Relaxed crystal structures

Mn3MoN4 (Pmn21), relaxed in r2SCAN:
{"group": "Pmn2_1", "cell": {"a": 6.574, "b": 5.662, "c": 5.364}, "sites": [["Mo", "2a", 0, 0.8316, 0], ["Mn", "2a", 0, 0.1624, 0.4946], ["Mn", "4b", 0.2472, 0.3336, 0.9978], ["N", "2a", 0, 0.8275, 0.3497], ["N", "2a", 0, 0.1446, 0.8814], ["N", "4b", 0.2653, 0.3231, 0.3817]]}

Sc2MoN3 (C222), relaxed in r2SCAN:
{"group": "C222", "cell": {"a": 6.269, "b": 8.836, "c": 9.371}, "sites": [["Mo", "4i", 0, 0, 0.1648], ["Mo", "4k", 0.25, 0.25, 0.6685], ["Sc", "4j", 0, 0.5, 0.1667], ["Sc", "2c", 0.5, 0, 0.5], ["Sc", "2d", 0, 0, 0.5], ["Sc", "4k", 0.25, 0.25, 0.001], ["Sc", "4k", 0.25, 0.25, 0.3348], ["N", "8l", -0.0028, 0.2501, 0.1656], ["N", "4h", 0, 0.2486, 0.5], ["N", "4e", 0.2491, 0, 0], ["N", "8l", 0.2494, 0.0014, 0.3336]]}

SrMoN2 (Pna21), relaxed in r2SCAN:
{"group": "Pna2_1", "cell": {"a": 6.72, "b": 6.735, "c": 5.999}, "sites": [["Sr", "4a", 0.3838, 0.1215, 0.49], ["Mo", "4a", 0.0885, 0.1217, 0.0107], ["N", "4a", 0.0478, 0.0604, 0.3098], ["N", "4a", 0.3519, 0.1815, 0.9487]]}

Sc2CrMoN4 (C2), relaxed in r2SCAN:
{"group": "C2", "cell": {"a": 10.595, "b": 6.247, "c": 5.348, "beta": 109.93}, "sites": [["Mo", "4c", 0.1078, 0, 0.2276], ["Cr", "4c", 0.1234, 0.2599, 0.742], ["Sc", "4c", 0.1282, 0.5009, 0.252], ["Sc", "4c", 0.1281, 0.7545, 0.7499], ["N", "2a", 0, 0.2545, 0], ["N", "2a", 0, 0.7416, 0], ["N", "2b", 0, 0.0235, 0.5], ["N", "2b", 0, 0.492, 0.5], ["N", "4c", 0.2445, 0.0069, 0.0009], ["N", "4c", 0.2454, 0.2521, 0.509]]}

Sc2CrMoN4 (P1), relaxed in r2SCAN:
{"group": "P1", "cell": {"a": 5.273, "b": 6.172, "c": 6.193, "alpha": 119.2, "beta": 106.24, "gamma": 90.92}, "sites": [["Sc", "1a", 0, 0, 0], ["Sc", "1a", 0.0013, 0.4912, 0.4974], ["Sc", "1a", 0.4948, 0.7461, 0.9983], ["Sc", "1a", 0.4978, 0.7493, 0.4937], ["Cr", "1a", 0.0108, 0.9992, 0.5014], ["Cr", "1a", 0.5043, 0.2416, 0.4876], ["Mo", "1a", 0.5148, 0.2622, 0.9959], ["Mo", "1a", 0.9639, 0.4792, 0.9906], ["N", "1a", 0.2427, 0.8791, 0.2538], ["N", "1a", 0.2474, 0.8822, 0.7468], ["N", "1a", 0.2511, 0.3571, 0.737], ["N", "1a", 0.2551, 0.3678, 0.2435], ["N", "1a", 0.7402, 0.6097, 0.7412], ["N", "1a", 0.747, 0.1227, 0.2563], ["N", "1a", 0.7482, 0.1199, 0.7265], ["N", "1a", 0.7597, 0.639, 0.2582]]}

Sc2CrMoN4 (Cc), relaxed in r2SCAN+U:
{"group": "Cc", "cell": {"a": 10.835, "b": 6.211, "c": 5.343, "beta": 109.33}, "sites": [["Mo", "4a", 0, 0.8781, 0], ["Cr", "4a", 0.2493, 0.1249, -0.01], ["Sc", "4a", -0.0025, 0.3733, -0.0047], ["Sc", "4a", 0.2492, 0.6299, -0.0046], ["N", "4a", 0.1308, 0.1161, 0.2441], ["N", "4a", 0.1261, 0.63, 0.2527], ["N", "4a", 0.8715, 0.8683, 0.2404], ["N", "4a", 0.869, 0.3812, 0.2464]]}

Cr2Mo3N6 (Cm), relaxed in r2SCAN:
{"group": "Cm", "cell": {"a": 4.939, "b": 8.558, "c": 5.46, "beta": 107.73}, "sites": [["Cr", "4b", 0, 0.3341, 0], ["Mo", "2a", 0.1624, 0, 0.4918], ["Mo", "4b", 0.1745, 0.3353, 0.5118], ["N", "2a", 0.4287, 0, 0.2549], ["N", "4b", 0.4161, 0.3273, 0.2559], ["N", "2a", 0.5693, 0, 0.7531], ["N", "4b", 0.5946, 0.3278, 0.7543]]}

Mn2MoN3 (Cm), relaxed in r2SCAN:
{"group": "Cm", "cell": {"a": 5.626, "b": 9.815, "c": 5.343, "beta": 94.94}, "sites": [["Mn", "4b", 0, 0.1566, 0], ["Mn", "4b", 0.1535, 0.3304, 0.4802], ["Mo", "2a", 0.1545, 0, 0.5438], ["Mo", "2a", 0.4866, 0, 0.9841], ["N", "2a", 0.1919, 0, 0.1736], ["N", "2a", 0.5071, 0, 0.6187], ["N", "4b", 0.1472, 0.3407, 0.0959], ["N", "4b", 0.4991, 0.3382, 0.6176]]}

Mn3MoN4 (I-42m), relaxed in r2SCAN:
{"group": "I-42m", "cell": {"a": 4.627, "c": 9.176}, "sites": [["Mo", "2a", 0, 0, 0], ["Mn", "2b", 0, 0, 0.5], ["Mn", "4d", 0, 0.5, 0.25], ["N", "8i", 0.2348, 0.2348, 0.1188]]}

LuSc3Mo2N6 (C222), relaxed in r2SCAN:
{"group": "C222", "cell": {"a": 6.319, "b": 8.914, "c": 9.485}, "sites": [["Mo", "4i", 0, 0, 0.1689], ["Mo", "4k", 0.25, 0.25, 0.6676], ["Lu", "4j", 0, 0.5, 0.1686], ["Sc", "2c", 0.5, 0, 0.5], ["Sc", "2d", 0, 0, 0.5], ["Sc", "4k", 0.25, 0.25, 0.0009], ["Sc", "4k", 0.25, 0.25, 0.3372], ["N", "8l", -0.0025, 0.2461, 0.166], ["N", "4h", 0, 0.2491, 0.5], ["N", "4e", 0.2402, 0, 0], ["N", "8l", 0.2463, 0.0018, 0.3374]]}

Sc3MoN4 (C2), relaxed in r2SCAN:
{"group": "C2", "cell": {"a": 10.929, "b": 6.281, "c": 10.832, "beta": 109.66}, "sites": [["Mo", "4c", 0.1202, 0.013, 0.1297], ["Mo", "4c", 0.1283, 0.2399, 0.365], ["Sc", "4c", 0.1245, 0.5036, 0.1243], ["Sc", "4c", 0.3752, 0.2534, 0.1246], ["Sc", "4c", 0.3739, 0.7532, 0.124], ["Sc", "4c", 0.1274, 0.7497, 0.3764], ["Sc", "4c", 0.3761, -0.003, 0.3763], ["Sc", "4c", 0.3757, 0.5027, 0.376], ["N", "2a", 0, 0.2555, 0], ["N", "2a", 0, 0.7582, 0], ["N", "4c", 0.2479, 0.0038, 0.0006], ["N", "4c", -0.0019, 0.0017, 0.2495], ["N", "4c", 0.0019, 0.4965, 0.2495], ["N", "4c", 0.2519, 0.2523, 0.2496], ["N", "4c", 0.2489, 0.7552, 0.2508], ["N", "2b", 0, 0.2487, 0.5], ["N", "2b", 0, 0.7505, 0.5], ["N", "4c", 0.2505, -0.0032, 0.5]]}
